Relaxed point defects in Zr3SiO8 (I-42m)

Each is one defect in a periodic cell, named by the atoms that it adds and removes. Nearby atoms may have rearranged, and its site needn't be the most stable one. Unless it was free, the lattice is the bulk crystal's, which may come from another functional.

Zr in place of one O atom (O63Si8Zr25, charge -1, atomic moments summing to 0.8 μB), loosely relaxed in r2SCAN:
96
Lattice="-9.9327 0 0 0 -9.9327 0 -4.9663 -4.9663 10.4552" pbc="T T T"
Zr -4.934 -9.939 0.017
Zr -4.952 -4.969 0.005
Si -7.434 -2.498 0.02
O -1.496 -8.463 0.893
O -6.382 -8.431 0.853
O -8.385 -6.461 0.864
O -3.487 -6.484 0.868
O -6.418 -3.479 0.885
O -1.46 -3.453 0.868
O -8.431 -1.55 0.933
O -3.48 -1.519 0.881
O -8.913 -9.076 1.638
O -0.97 -5.85 1.63
O -3.974 -9.015 1.677
O -5.901 -5.905 1.658
O -8.988 -4.062 1.69
O -4 -4.043 1.668
O -5.871 -0.943 1.68
O -0.931 -0.933 1.704
Zr -9.868 -7.475 2.304
Zr -4.925 -7.452 2.527
Zr -7.418 -9.982 2.634
Zr -7.451 -4.998 2.634
Zr -2.471 -4.985 2.628
Zr -9.939 -2.506 2.606
Zr -4.966 -2.507 2.596
Zr -2.439 -9.918 2.671
O -3.45 -11.478 3.531
O -6.421 -8.415 3.48
O -3.436 -6.531 3.531
O -11.502 -3.439 3.532
O -6.551 -3.4 3.522
O -8.452 -11.433 3.598
O -11.388 -8.356 3.581
O -8.427 -6.475 3.596
O -11.022 -11.07 4.343
O -5.973 -10.962 4.334
O -3.952 -9.013 4.34
O -5.939 -5.872 4.289
O -3.988 -3.953 4.341
O -8.977 -3.871 4.344
O -10.979 -5.822 4.397
Zr -9.834 -7.627 5.074
Zr -7.468 -12.41 5.243
Si -9.982 -10.117 5.205
Si -4.962 -9.99 5.215
Zr -7.143 -7.45 5.175
Si -4.974 -4.923 5.242
Zr -2.549 -2.503 5.234
Zr -2.632 -7.479 5.272
Si -9.963 -4.809 5.255
O -4.012 -10.996 6.111
O -5.951 -9.008 6.108
O -4.023 -5.946 6.127
O -8.983 -5.831 6.135
O -6.002 -3.951 6.1
O -9.032 -11.075 6.174
O -11.138 -9.166 6.153
O -10.976 -3.895 6.153
O -8.481 -8.355 6.759
O -6.559 -11.466 6.927
O -3.526 -8.426 6.942
O -3.497 -3.471 6.905
O -8.408 -3.442 6.918
O -11.562 -11.548 6.969
O -11.536 -6.552 6.95
O -6.502 -6.503 6.96
Zr -12.393 -9.921 7.844
Zr -7.492 -9.857 7.777
Zr -9.937 -12.389 7.858
Zr -4.987 -12.382 7.852
Zr -4.965 -7.423 7.905
Zr -12.4 -4.945 7.852
Zr -7.447 -4.942 7.856
Zr -9.944 -7.422 7.967
O -10.84 -13.98 8.773
O -5.881 -13.961 8.769
O -13.954 -10.868 8.775
O -8.958 -10.856 8.777
O -10.88 -9.003 8.827
O -5.93 -8.993 8.763
O -13.919 -5.908 8.809
O -8.947 -5.892 8.826
O -8.41 -8.434 9.528
O -13.361 -13.411 9.556
O -8.422 -13.412 9.561
O -11.369 -11.426 9.561
O -6.413 -11.448 9.583
O -13.411 -8.443 9.589
O -11.414 -6.45 9.599
O -6.431 -6.446 9.586
Si -12.36 -12.426 10.427
Si -7.432 -12.424 10.444
Zr -4.975 -9.918 10.43
Zr -14.874 -4.991 10.447
Si -7.435 -7.442 10.451

Zr in place of one O atom (O63Si8Zr25, charge -3, atomic moments summing to 0.8 μB), loosely relaxed in r2SCAN:
96
Lattice="-9.9327 0 0 0 -9.9327 0 -4.9663 -4.9663 10.4552" pbc="T T T"
Zr -9.919 -9.925 0.009
Si -7.52 -2.435 0.005
Si -2.532 -2.4 0.033
Zr -5.055 -9.864 0.08
O -6.286 -8.218 0.793
O -1.542 -8.411 0.859
O -8.382 -6.407 0.852
O -3.51 -6.387 0.853
O -6.443 -3.352 0.856
O -1.513 -3.371 0.899
O -8.654 -1.623 0.864
O -3.562 -1.431 0.906
O -8.778 -9.069 1.513
O -5.926 -5.765 1.642
O -6.055 -10.73 1.724
O -4.002 -8.944 1.697
O -0.989 -5.811 1.656
O -9.007 -4.053 1.688
O -4.047 -3.943 1.668
O -0.961 -0.851 1.74
Zr -9.876 -7.519 2.194
Zr -4.979 -7.335 2.481
Zr -5.111 -2.36 2.547
Zr -2.55 -4.964 2.597
Zr -10 -2.492 2.553
Zr -2.533 -9.913 2.686
Zr -7.524 -5.001 2.679
Zr -7.661 -9.82 3.084
O -3.455 -11.554 3.503
O -11.348 -8.393 3.529
O -6.26 -8.419 3.531
O -3.384 -6.59 3.498
O -11.459 -3.529 3.542
O -6.527 -3.428 3.53
O -8.481 -11.584 3.639
O -8.374 -6.572 3.567
O -11.044 -11.171 4.332
O -5.877 -5.905 4.259
O -5.907 -11.004 4.351
O -3.815 -9.117 4.387
O -10.933 -5.95 4.448
O -3.909 -4.056 4.355
O -8.919 -4.029 4.364
Zr -9.696 -7.804 4.951
Si -9.959 -10.252 5.161
Si -4.886 -10.043 5.231
Zr -7.047 -7.499 5.213
Zr -2.522 -7.521 5.241
Si -4.926 -4.984 5.248
Zr -2.53 -2.592 5.214
Si -9.935 -4.922 5.28
Zr -7.449 -2.538 5.262
O -3.972 -11.082 6.119
O -11.067 -9.253 6.098
O -3.998 -6.045 6.112
O -5.96 -4.023 6.104
O -9.09 -11.216 6.186
O -5.791 -9.033 6.174
O -8.967 -5.951 6.168
O -10.943 -3.976 6.155
O -8.438 -8.377 6.77
O -6.531 -11.522 6.931
O -3.41 -8.458 6.926
O -3.491 -3.55 6.88
O -8.384 -3.523 6.939
O -11.561 -11.63 6.981
O -11.52 -6.582 6.982
O -6.462 -6.55 7.023
Zr -7.435 -9.901 7.744
Zr -4.919 -12.406 7.847
Zr -12.324 -9.969 7.836
Zr -9.874 -12.408 7.867
Zr -4.869 -7.488 7.878
Zr -9.864 -7.381 7.907
Zr -12.375 -4.978 7.87
Zr -7.405 -5 7.906
O -13.982 -10.82 8.738
O -8.994 -10.78 8.746
O -10.882 -13.925 8.791
O -5.896 -13.915 8.786
O -10.884 -8.903 8.792
O -5.969 -8.937 8.783
O -13.973 -5.868 8.773
O -9.021 -5.811 8.845
O -13.349 -13.325 9.5
O -11.418 -11.286 9.525
O -13.416 -8.426 9.538
O -8.486 -13.324 9.566
O -6.485 -11.375 9.555
O -8.461 -8.345 9.555
O -6.519 -6.356 9.632
O -11.526 -6.334 9.624
Si -7.476 -12.357 10.431
Si -12.362 -12.338 10.388
Zr -5.001 -9.914 10.431
Zr -9.941 -9.819 10.439

Si in place of one O atom (O63Si9Zr24, charge +2), loosely relaxed in r2SCAN:
96
Lattice="-9.9327 0 0 0 -9.9327 0 -4.9663 -4.9663 10.4552" pbc="T T T"
Zr -4.926 -9.913 0.009
Si -7.401 -7.418 0.016
Si -2.434 -7.405 0.002
Zr -9.914 -9.905 0.075
O -3.429 -6.38 0.833
O -1.453 -3.427 0.85
O -6.401 -8.4 0.912
O -1.476 -8.399 0.937
O -8.427 -6.435 0.885
O -6.445 -3.481 0.852
O -8.392 -1.45 0.908
O -3.448 -1.447 0.881
O -5.867 -5.906 1.647
O -0.933 -5.851 1.63
O -8.974 -3.997 1.646
O -4.019 -3.99 1.612
O -4.002 -8.957 1.689
O -5.864 -0.942 1.65
O -0.933 -0.919 1.725
O -8.98 -8.989 1.817
Zr -9.848 -7.314 2.543
Zr -2.555 -5.055 2.519
Zr -7.411 -4.917 2.525
Zr -7.427 -10.062 2.585
Zr -2.502 -9.926 2.608
Zr -5.09 -7.511 2.633
Zr -10.015 -2.556 2.624
Zr -4.951 -2.486 2.567
O -3.453 -11.47 3.521
O -3.451 -6.582 3.49
O -8.33 -6.407 3.49
O -11.556 -3.579 3.476
O -6.496 -3.414 3.512
O -8.486 -11.415 3.628
O -6.661 -8.446 3.579
O -11.248 -8.537 3.689
O -11.025 -11.372 4.281
O -5.964 -10.954 4.339
O -4.005 -8.914 4.343
O -5.964 -5.983 4.322
O -4.016 -4.008 4.325
O -8.967 -3.949 4.342
O -10.969 -5.97 4.35
Si -9.93 -8.678 4.908
Si -4.983 -9.937 5.235
Zr -7.48 -7.355 5.219
Si -5.018 -4.977 5.217
Si -9.977 -4.939 5.228
Zr -7.383 -2.577 5.238
Zr -2.606 -2.625 5.163
Zr -2.629 -7.276 5.29
Si -10.123 -10.746 5.459
O -3.943 -10.917 6.104
O -5.999 -8.946 6.11
O -11.008 -8.381 6.146
O -9.011 -5.985 6.098
O -4.048 -5.935 6.141
O -5.962 -3.987 6.123
O -10.933 -3.873 6.095
O -8.819 -11.299 6.206
O -11.211 -11.181 6.724
O -8.527 -8.476 6.774
O -6.481 -11.465 6.909
O -3.464 -8.362 6.925
O -6.546 -6.535 6.932
O -8.348 -3.565 6.946
O -11.56 -6.29 6.977
O -3.401 -3.332 6.968
Zr -7.425 -9.866 7.792
Zr -10.003 -7.329 7.836
Zr -9.787 -12.472 7.908
Zr -4.992 -12.353 7.89
Zr -12.444 -9.877 7.86
Zr -4.964 -7.401 7.883
Zr -7.37 -4.986 7.927
Zr -12.449 -4.854 7.971
O -8.953 -10.839 8.745
O -10.869 -8.961 8.723
O -10.847 -13.918 8.829
O -5.863 -13.921 8.835
O -13.927 -10.837 8.789
O -5.906 -8.96 8.764
O -13.963 -5.882 8.839
O -8.971 -5.859 8.792
O -11.419 -11.399 9.519
O -8.421 -8.395 9.516
O -8.419 -13.355 9.578
O -6.389 -11.41 9.556
O -13.403 -8.405 9.557
O -11.383 -6.436 9.58
O -6.435 -6.401 9.584
O -13.378 -13.412 9.651
Zr -9.906 -9.908 10.398
Zr -4.965 -9.875 10.438
Si -12.397 -7.423 10.448
Si -7.439 -7.418 10.436

Si in place of one O atom (O63Si9Zr24, charge +4), loosely relaxed in r2SCAN:
96
Lattice="-9.9327 0 0 0 -9.9327 0 -4.9663 -4.9663 10.4552" pbc="T T T"
Zr -9.849 -9.851 0.006
Si -7.419 -7.42 0.07
O -1.327 -8.282 0.842
O -8.281 -1.327 0.842
O -3.403 -6.365 0.871
O -6.367 -3.405 0.872
O -1.296 -3.252 0.853
O -3.248 -1.293 0.851
O -6.477 -8.461 0.98
O -8.458 -6.476 0.98
O -4.017 -8.864 1.607
O -0.965 -5.68 1.632
O -8.865 -4.017 1.607
O -3.944 -3.942 1.611
O -5.679 -0.967 1.632
O -5.862 -5.863 1.721
O -10.725 -10.725 2.042
O -9.041 -9.042 2.169
Zr -7.215 -10.046 2.524
Zr -10.044 -7.217 2.525
Zr -2.761 -10.027 2.597
Zr -5.077 -7.481 2.649
Zr -7.479 -5.075 2.647
Zr -2.641 -5.068 2.627
Zr -10.027 -2.76 2.598
Zr -5.07 -2.641 2.629
Si -9.921 -9.922 3.436
O -3.539 -11.592 3.537
O -8.646 -11.31 3.477
O -11.312 -8.646 3.476
O -3.424 -6.672 3.548
O -11.593 -3.539 3.536
O -6.675 -3.423 3.548
O -6.605 -8.447 3.603
O -8.447 -6.602 3.603
O -6.072 -10.957 4.287
O -3.998 -9.06 4.288
O -10.957 -6.071 4.285
O -6.006 -6.007 4.346
O -4.067 -4.062 4.307
O -9.063 -3.995 4.289
O -11.093 -11.093 4.418
Si -5.029 -10.003 5.217
Si -10.004 -5.028 5.217
Zr -2.599 -2.597 5.225
Zr -2.506 -7.513 5.263
Zr -7.426 -7.423 5.306
Si -5.028 -5.025 5.259
Zr -7.516 -2.505 5.264
Si -10.243 -10.242 5.65
O -4.046 -11.027 6.08
O -6.009 -8.988 6.09
O -8.989 -6.007 6.091
O -4.002 -6.011 6.106
O -11.033 -4.047 6.077
O -6.016 -4.001 6.105
O -8.918 -11.051 6.202
O -11.055 -8.917 6.2
O -11.287 -11.286 6.826
O -8.458 -8.456 6.812
O -6.528 -11.495 6.895
O -3.495 -8.437 6.878
O -11.496 -6.528 6.894
O -6.51 -6.508 6.925
O -8.442 -3.492 6.88
O -3.408 -3.406 6.965
Zr -4.936 -12.318 7.847
Zr -7.372 -9.875 7.828
Zr -9.877 -7.369 7.829
Zr -12.319 -4.935 7.845
Zr -9.823 -12.364 7.917
Zr -12.367 -9.818 7.914
Zr -4.89 -7.338 7.856
Zr -7.342 -4.886 7.853
O -10.831 -13.882 8.804
O -5.826 -13.882 8.781
O -13.88 -10.832 8.805
O -8.933 -10.798 8.794
O -10.798 -8.935 8.791
O -5.853 -8.893 8.756
O -8.89 -5.853 8.759
O -13.88 -5.825 8.782
O -8.358 -13.326 9.543
O -6.396 -11.305 9.522
O -13.325 -8.358 9.542
O -11.304 -6.398 9.522
O -11.39 -11.395 9.637
O -8.336 -8.335 9.556
O -6.311 -6.316 9.564
O -13.399 -13.397 9.708
Zr -9.829 -14.857 10.384
Si -7.367 -12.312 10.426
Zr -9.878 -9.876 10.443
Zr -14.855 -9.827 10.383
Si -12.311 -7.367 10.426
Si -7.33 -7.33 10.404

Si in place of one O atom (O63Si9Zr24, charge +6), loosely relaxed in r2SCAN:
96
Lattice="-9.9327 0 0 0 -9.9327 0 -4.9663 -4.9663 10.4552" pbc="T T T"
Zr -4.929 -4.928 -0.001
Si -7.456 -7.457 0.05
O -1.426 -8.352 0.892
O -3.454 -6.397 0.893
O -6.396 -3.455 0.892
O -1.321 -3.296 0.862
O -8.352 -1.427 0.894
O -3.296 -1.323 0.862
O -6.532 -8.5 0.973
O -8.498 -6.534 0.974
O -4.095 -8.89 1.602
O -1.005 -5.715 1.609
O -8.891 -4.098 1.602
O -3.957 -3.956 1.619
O -5.713 -1.005 1.61
O -5.883 -5.883 1.707
O -10.801 -10.801 1.936
O -9.059 -9.06 2.148
Zr -7.164 -9.979 2.513
Zr -9.976 -7.165 2.513
Zr -2.789 -9.976 2.562
Zr -5.03 -7.433 2.648
Zr -7.431 -5.03 2.65
Zr -2.611 -5.036 2.623
Zr -9.975 -2.787 2.561
Zr -5.037 -2.611 2.623
Si -10.021 -10.021 3.178
O -3.483 -11.559 3.526
O -8.712 -11.044 3.537
O -11.044 -8.711 3.535
O -3.342 -6.685 3.538
O -11.559 -3.482 3.524
O -6.689 -3.339 3.537
O -6.573 -8.401 3.613
O -8.401 -6.571 3.614
O -6.037 -10.902 4.291
O -3.917 -9.045 4.281
O -10.904 -6.036 4.289
O -5.946 -5.944 4.331
O -4.032 -4.029 4.312
O -9.047 -3.916 4.281
O -10.933 -10.931 4.424
Si -4.978 -9.963 5.221
Si -9.965 -4.978 5.22
Zr -2.621 -2.619 5.219
Zr -7.476 -12.387 5.281
Zr -12.39 -7.474 5.28
Zr -7.343 -7.341 5.322
Si -4.988 -4.985 5.285
Si -10.416 -10.414 5.9
O -4.014 -11.011 6.083
O -5.915 -8.905 6.097
O -3.939 -5.985 6.097
O -8.909 -5.913 6.098
O -11.014 -4.012 6.08
O -5.989 -3.935 6.096
O -8.927 -10.932 6.174
O -10.934 -8.924 6.171
O -8.397 -8.395 6.777
O -11.356 -11.353 6.876
O -6.521 -11.436 6.884
O -3.424 -8.415 6.888
O -11.439 -6.52 6.884
O -6.432 -6.429 6.905
O -8.419 -3.421 6.889
O -3.431 -3.429 6.935
Zr -4.972 -12.353 7.831
Zr -7.416 -9.864 7.831
Zr -9.866 -7.413 7.829
Zr -4.906 -7.393 7.84
Zr -12.355 -4.97 7.831
Zr -7.397 -4.903 7.84
Zr -9.818 -12.439 8
Zr -12.442 -9.816 7.998
O -10.88 -13.92 8.819
O -5.874 -13.901 8.775
O -13.918 -10.881 8.821
O -8.961 -10.812 8.792
O -10.812 -8.963 8.789
O -5.871 -8.926 8.752
O -13.9 -5.874 8.776
O -8.925 -5.873 8.755
O -8.417 -13.342 9.547
O -6.433 -11.353 9.539
O -13.342 -8.418 9.548
O -8.358 -8.358 9.545
O -11.352 -6.433 9.539
O -11.42 -11.422 9.637
O -6.352 -6.353 9.557
O -13.434 -13.435 9.675
Zr -14.86 -14.861 10.396
Zr -4.977 -9.88 10.373
Si -7.358 -7.359 10.417
Zr -9.88 -4.977 10.375
Si -7.412 -12.345 10.451
Si -12.345 -7.412 10.451

Si in place of one O atom (O63Si9Zr24, charge -2), loosely relaxed in r2SCAN:
96
Lattice="-9.9327 0 0 0 -9.9327 0 -4.9663 -4.9663 10.4552" pbc="T T T"
Zr -4.968 -9.931 0.023
Si -2.47 -7.446 0
Zr -9.931 -4.967 0.022
Si -7.447 -2.469 0
Si -2.467 -2.467 0.018
O -6.388 -8.409 0.797
O -8.405 -6.385 0.797
O -1.484 -8.457 0.859
O -3.464 -6.448 0.879
O -6.451 -3.467 0.878
O -1.457 -3.435 0.895
O -8.455 -1.48 0.859
O -3.433 -1.455 0.895
O -8.859 -8.856 1.436
O -5.896 -5.897 1.608
O -0.956 -5.88 1.647
O -5.879 -0.958 1.648
O -4.008 -8.99 1.679
O -8.991 -4.006 1.679
O -4.025 -4.022 1.684
O -0.881 -0.883 1.721
Zr -7.493 -9.869 2.586
Zr -2.489 -9.942 2.634
Zr -9.871 -7.491 2.593
Zr -4.938 -7.417 2.566
Zr -2.471 -4.998 2.595
Zr -7.416 -4.938 2.562
Zr -9.942 -2.49 2.639
Zr -4.999 -2.471 2.6
O -8.361 -11.56 3.513
O -3.476 -11.49 3.526
O -11.56 -8.363 3.513
O -6.417 -8.348 3.462
O -3.429 -6.497 3.549
O -8.349 -6.415 3.463
O -11.493 -3.478 3.525
O -6.5 -3.43 3.549
O -5.909 -5.909 4.267
O -3.97 -3.964 4.339
O -11.123 -11.126 4.363
O -5.937 -10.958 4.359
Si -9.058 -9.063 4.432
O -3.95 -8.962 4.373
O -10.956 -5.94 4.357
O -8.968 -3.946 4.374
Si -4.967 -9.944 5.242
Zr -2.488 -7.457 5.221
Zr -7.399 -7.398 5.178
Si -9.946 -4.967 5.242
Si -4.963 -4.961 5.212
Zr -2.567 -2.566 5.178
Zr -7.459 -2.487 5.222
Si -10.348 -10.347 5.615
O -3.964 -10.946 6.121
O -5.927 -8.937 6.146
O -8.939 -5.925 6.146
O -3.95 -5.93 6.099
O -10.952 -3.966 6.12
O -5.935 -3.95 6.1
O -9.04 -11.226 6.237
O -11.227 -9.039 6.233
O -11.356 -11.356 6.812
O -6.519 -11.463 6.901
O -11.465 -6.519 6.9
O -6.474 -6.473 6.915
O -3.405 -3.401 6.915
O -8.365 -8.362 7.014
O -3.483 -8.34 6.956
O -8.345 -3.483 6.956
Zr -4.968 -12.407 7.825
Zr -7.423 -9.916 7.85
Zr -12.409 -4.966 7.822
Zr -9.866 -12.444 7.885
Zr -12.445 -9.866 7.881
Zr -9.918 -7.42 7.851
Zr -5.001 -7.437 7.863
Zr -7.439 -5 7.861
O -10.849 -14.01 8.743
O -14.007 -10.848 8.744
O -5.9 -13.951 8.767
O -8.973 -10.855 8.793
O -10.856 -8.973 8.792
O -5.92 -8.977 8.814
O -13.95 -5.898 8.768
O -8.974 -5.92 8.817
O -13.385 -13.381 9.47
O -11.422 -11.424 9.484
O -8.463 -13.384 9.578
O -6.453 -11.422 9.561
O -13.387 -8.46 9.578
O -8.438 -8.438 9.623
O -11.421 -6.455 9.561
O -6.443 -6.445 9.577
Zr -14.875 -14.874 10.445
Si -12.41 -12.41 10.404
Zr -9.909 -9.908 10.446

Si in place of one O atom (O63Si9Zr24, charge -4), loosely relaxed in r2SCAN:
96
Lattice="-9.9327 0 0 0 -9.9327 0 -4.9663 -4.9663 10.4552" pbc="T T T"
Zr -0.055 -0.027 0.027
O -3.507 -6.516 0.84
O -6.548 -3.478 0.838
O -1.625 -8.626 0.875
O -6.515 -8.458 0.878
O -8.49 -6.481 0.886
O -1.614 -3.573 0.855
O -8.648 -1.59 0.877
O -3.597 -1.58 0.854
O -5.938 -5.905 1.555
O -4.101 -4.071 1.637
O -4.096 -9.046 1.705
O -0.99 -5.973 1.695
O -9.079 -4.062 1.706
O -5.995 -0.962 1.692
O -1.019 -0.992 1.725
O -9.041 -9.014 1.774
Zr -4.878 -7.342 2.522
Zr -7.382 -4.845 2.521
Zr -2.485 -4.919 2.573
Zr -4.944 -2.453 2.573
Zr -2.482 -9.862 2.662
Zr -7.407 -9.782 2.739
Zr -9.804 -7.377 2.745
Zr -9.89 -2.447 2.669
O -3.459 -11.46 3.521
O -8.373 -11.407 3.542
O -11.423 -8.361 3.54
O -6.339 -8.252 3.525
O -3.329 -6.513 3.485
O -8.259 -6.326 3.524
O -11.47 -3.45 3.524
O -6.524 -3.315 3.487
O -5.789 -5.783 4.175
O -5.913 -10.827 4.348
O -10.834 -5.904 4.347
O -3.931 -3.928 4.299
O -11.102 -11.099 4.399
O -3.859 -8.922 4.358
O -8.925 -3.852 4.354
Si -8.939 -8.92 4.984
Si -4.89 -9.872 5.229
Zr -7.206 -7.198 5.207
Si -9.879 -4.879 5.226
Zr -2.572 -2.561 5.227
Zr -7.404 -12.331 5.263
Zr -12.342 -7.397 5.262
Si -4.934 -4.925 5.323
Si -10.388 -10.376 5.724
O -3.633 -5.739 5.99
O -5.747 -3.623 5.988
O -3.931 -10.884 6.121
O -5.808 -8.816 6.115
O -8.826 -5.801 6.112
O -10.887 -3.92 6.119
O -9.111 -11.421 6.173
O -11.44 -9.107 6.171
O -5.979 -5.97 6.583
O -6.554 -11.363 6.9
O -11.348 -11.341 6.891
O -11.374 -6.54 6.897
O -3.538 -8.204 7.032
O -8.216 -3.531 7.029
O -3.362 -3.352 7.045
O -7.549 -7.534 7.363
Zr -9.719 -7.635 7.547
Zr -7.652 -9.707 7.553
Zr -5.108 -12.453 7.844
Zr -12.465 -5.101 7.839
Zr -9.828 -12.539 7.877
Zr -12.547 -9.826 7.881
Zr -5.214 -7.525 7.884
Zr -7.535 -5.213 7.88
O -5.989 -14.061 8.749
O -14.08 -5.961 8.749
O -10.966 -13.99 8.773
O -14.021 -10.936 8.771
O -8.976 -10.919 8.753
O -6.003 -9.122 8.8
O -10.942 -8.944 8.753
O -9.143 -5.979 8.8
O -11.496 -11.449 9.54
O -8.53 -8.503 9.511
O -8.561 -13.467 9.593
O -6.385 -11.631 9.638
O -13.501 -8.526 9.59
O -6.541 -6.521 9.593
O -11.656 -6.355 9.636
O -13.518 -13.472 9.657
Zr -9.981 -9.951 10.319
Si -7.494 -12.522 10.45
Si -12.478 -12.441 10.44
Zr -5.068 -10.036 10.443
Si -12.552 -7.464 10.448
Si -7.563 -7.535 10.44
Zr -10.062 -5.032 10.44

Si in place of one O atom (O63Si9Zr24, charge +3, atomic moments summing to 0.6 μB), loosely relaxed in r2SCAN:
96
Lattice="-9.9327 0 0 0 -9.9327 0 -4.9663 -4.9663 10.4552" pbc="T T T"
Zr -4.924 -9.913 0.013
Si -7.402 -7.426 0.015
Si -2.443 -7.389 -0.001
Zr -9.904 -9.908 0.062
O -3.448 -6.383 0.843
O -1.453 -3.414 0.847
O -6.403 -8.406 0.919
O -1.466 -8.371 0.936
O -8.443 -6.445 0.882
O -6.45 -3.486 0.867
O -8.396 -1.462 0.915
O -3.439 -1.434 0.882
O -0.96 -5.825 1.593
O -4.021 -3.985 1.611
O -5.863 -0.948 1.647
O -3.997 -8.958 1.689
O -5.891 -5.907 1.67
O -8.977 -4.013 1.654
O -0.928 -0.911 1.717
O -8.978 -8.99 1.813
Zr -9.878 -7.291 2.426
Zr -2.563 -5.028 2.528
Zr -7.42 -10.063 2.58
Zr -2.508 -9.949 2.597
Zr -5.086 -7.513 2.624
Zr -7.441 -4.945 2.569
Zr -9.999 -2.548 2.607
Zr -4.964 -2.496 2.572
O -3.455 -11.477 3.518
O -3.46 -6.567 3.497
O -8.379 -6.497 3.513
O -11.538 -3.556 3.485
O -6.503 -3.427 3.522
O -8.492 -11.408 3.639
O -6.66 -8.451 3.591
O -11.211 -8.504 3.672
O -11.034 -11.299 4.278
O -5.955 -10.957 4.336
O -3.988 -8.912 4.344
O -10.971 -5.984 4.343
O -5.977 -5.976 4.34
O -8.947 -3.98 4.334
O -4.012 -4.005 4.321
Si -10.008 -8.676 4.906
Si -4.973 -9.938 5.233
Si -9.971 -4.956 5.221
Si -5.017 -4.964 5.222
Zr -7.373 -2.569 5.238
Zr -2.608 -2.626 5.166
Zr -7.408 -7.349 5.259
Zr -2.662 -7.266 5.288
Si -10.13 -10.776 5.491
O -3.928 -10.914 6.101
O -5.994 -8.939 6.103
O -9.008 -6.014 6.089
O -4.039 -5.925 6.141
O -5.952 -3.97 6.13
O -10.924 -3.886 6.088
O -8.793 -11.241 6.213
O -11.045 -8.491 6.154
O -11.205 -11.205 6.733
O -8.521 -8.464 6.76
O -6.465 -11.458 6.903
O -3.476 -8.359 6.925
O -6.525 -6.511 6.936
O -8.352 -3.547 6.936
O -11.544 -6.333 6.962
O -3.391 -3.341 6.962
Zr -7.428 -9.882 7.798
Zr -9.788 -12.477 7.929
Zr -4.98 -12.359 7.889
Zr -12.452 -9.87 7.866
Zr -4.959 -7.394 7.899
Zr -9.981 -7.337 7.86
Zr -7.371 -4.965 7.931
Zr -12.432 -4.868 7.955
O -10.87 -8.964 8.729
O -10.845 -13.925 8.83
O -5.861 -13.916 8.838
O -13.928 -10.836 8.788
O -8.958 -10.837 8.755
O -5.914 -8.951 8.759
O -13.946 -5.88 8.838
O -8.967 -5.855 8.79
O -11.416 -11.405 9.529
O -6.403 -11.395 9.545
O -8.431 -8.381 9.511
O -13.374 -13.416 9.644
O -8.416 -13.354 9.574
O -13.401 -8.405 9.555
O -11.378 -6.442 9.582
O -6.43 -6.395 9.576
Zr -9.922 -9.911 10.413
Zr -4.971 -9.854 10.418
Si -7.439 -7.409 10.429
Si -12.392 -7.429 10.453

Si in place of one O atom (O63Si9Zr24, charge +1, atomic moments summing to 0.6 μB), loosely relaxed in r2SCAN:
96
Lattice="-9.9327 0 0 0 -9.9327 0 -4.9663 -4.9663 10.4552" pbc="T T T"
Zr -4.952 -9.903 0.025
Si -2.451 -7.414 0.008
Si -7.459 -2.45 0.004
Zr -9.932 -9.912 0.074
O -3.444 -6.383 0.839
O -6.394 -8.374 0.876
O -1.493 -8.408 0.94
O -8.434 -6.424 0.861
O -6.453 -3.454 0.861
O -1.476 -3.444 0.852
O -8.439 -1.464 0.915
O -3.476 -1.459 0.886
O -5.883 -5.882 1.597
O -0.939 -5.854 1.638
O -4.035 -3.986 1.62
O -3.997 -8.964 1.69
O -8.982 -4.011 1.659
O -5.894 -0.911 1.674
O -0.949 -0.922 1.726
O -8.982 -8.976 1.796
Zr -2.543 -5.017 2.525
Zr -7.399 -4.916 2.535
Zr -2.502 -9.911 2.632
Zr -5.037 -7.447 2.583
Zr -9.864 -7.319 2.561
Zr -9.986 -2.539 2.623
Zr -4.966 -2.453 2.561
Zr -7.451 -9.993 2.658
O -3.442 -11.475 3.517
O -6.512 -8.412 3.52
O -3.398 -6.579 3.481
O -8.318 -6.431 3.461
O -11.534 -3.56 3.478
O -6.483 -3.41 3.514
O -8.464 -11.461 3.621
O -11.218 -8.546 3.697
O -11.015 -11.362 4.29
O -5.933 -10.957 4.349
O -5.934 -5.959 4.256
O -3.989 -4.01 4.33
O -3.937 -8.933 4.359
O -10.963 -5.944 4.371
O -8.942 -3.969 4.354
Si -9.877 -8.687 4.935
Si -4.947 -9.937 5.236
Zr -7.496 -7.426 5.158
Si -5.015 -4.985 5.194
Zr -7.377 -2.578 5.238
Zr -2.6 -2.625 5.165
Zr -2.611 -7.278 5.293
Si -9.961 -4.933 5.254
Si -10.133 -10.738 5.483
O -3.914 -10.922 6.108
O -5.957 -8.97 6.129
O -11.009 -8.374 6.149
O -4.052 -5.946 6.128
O -5.955 -3.997 6.109
O -10.914 -3.846 6.1
O -8.824 -11.317 6.202
O -9.014 -5.948 6.16
O -11.214 -11.183 6.734
O -8.558 -8.496 6.775
O -6.478 -11.478 6.913
O -3.454 -8.354 6.941
O -6.556 -6.568 6.923
O -11.568 -6.278 6.982
O -8.326 -3.548 6.967
O -3.402 -3.339 6.967
Zr -7.426 -9.874 7.772
Zr -10.011 -7.322 7.828
Zr -9.791 -12.478 7.909
Zr -5.001 -12.379 7.898
Zr -12.455 -9.88 7.863
Zr -4.988 -7.418 7.865
Zr -7.396 -5.031 7.898
Zr -12.472 -4.862 7.982
O -8.954 -10.834 8.742
O -10.881 -8.95 8.726
O -10.857 -13.927 8.817
O -5.888 -13.945 8.822
O -13.947 -10.842 8.779
O -5.921 -8.972 8.77
O -13.986 -5.894 8.836
O -8.988 -5.864 8.815
O -11.434 -11.395 9.486
O -8.438 -8.396 9.517
O -13.397 -13.409 9.641
O -8.447 -13.35 9.588
O -6.396 -11.427 9.567
O -13.412 -8.422 9.571
O -11.419 -6.422 9.59
O -6.455 -6.417 9.587
Si -12.379 -12.373 10.45
Zr -9.913 -9.887 10.387
Zr -4.969 -9.888 10.442
Si -7.46 -7.424 10.444
